Relaxed structures: P63/mmc Ti(10-11) on Pnma GeS(100)

4 cells of Ti(10-11) on 4 of GeS(100), with [11-2-3] along [011]; the film is strained by +3.9% and −1.3% in the plane and −1.5% along its normal. The learned potential PET-MAD placed the film on the substrate, for up to three pairs of terminations. DFT then relaxed up to 6 Å on each side of the interface, with the rest of the substrate held and the rest of the film rigid, and the same atoms of each slab alone.

The strained slab of P63/mmc Ti(10-11) alone (Ti48), relaxed in r2SCAN+rVV10:
48
Lattice="3.6021 4.4093 0 -7.2042 8.8186 0 0 0 25.6" pbc="T T F"
Ti 2.539 4.595 7.237
Ti -0.163 5.697 7.237
Ti -2.863 6.799 7.237
Ti -5.566 7.901 7.237
Ti 1.234 1.902 7.603
Ti -1.467 3.004 7.603
Ti -0.567 8.517 7.603
Ti -3.268 9.618 7.603
Ti 0.705 4.027 9.306
Ti -1.997 5.128 9.307
Ti -4.698 6.232 9.306
Ti -3.798 11.743 9.307
Ti -0.585 1.365 9.675
Ti 0.315 6.877 9.675
Ti -2.386 7.98 9.675
Ti -5.088 9.082 9.675
Ti 1.471 2.283 11.524
Ti -1.23 3.386 11.524
Ti -0.33 8.897 11.524
Ti -3.031 10 11.524
Ti 1.124 5.132 11.886
Ti -1.577 6.234 11.886
Ti -4.279 7.337 11.886
Ti -3.378 12.848 11.886
Ti -0.407 1.69 13.711
Ti 0.494 7.202 13.711
Ti -2.208 8.304 13.711
Ti -4.909 9.406 13.711
Ti 1.952 3.43 14.078
Ti -0.749 4.532 14.078
Ti -3.451 5.634 14.078
Ti -2.55 11.146 14.078
Ti 1.306 5.48 15.893
Ti -1.395 6.583 15.893
Ti -4.097 7.685 15.893
Ti -6.798 8.787 15.893
Ti 0.058 2.786 16.303
Ti -2.644 3.889 16.303
Ti -1.743 9.4 16.303
Ti -4.445 10.502 16.303
Ti 2.148 3.804 17.933
Ti -0.554 4.907 17.933
Ti -3.255 6.009 17.933
Ti -2.355 11.52 17.933
Ti -1.76 2.238 18.304
Ti -0.859 7.75 18.304
Ti -3.561 8.852 18.304
Ti -6.262 9.954 18.304
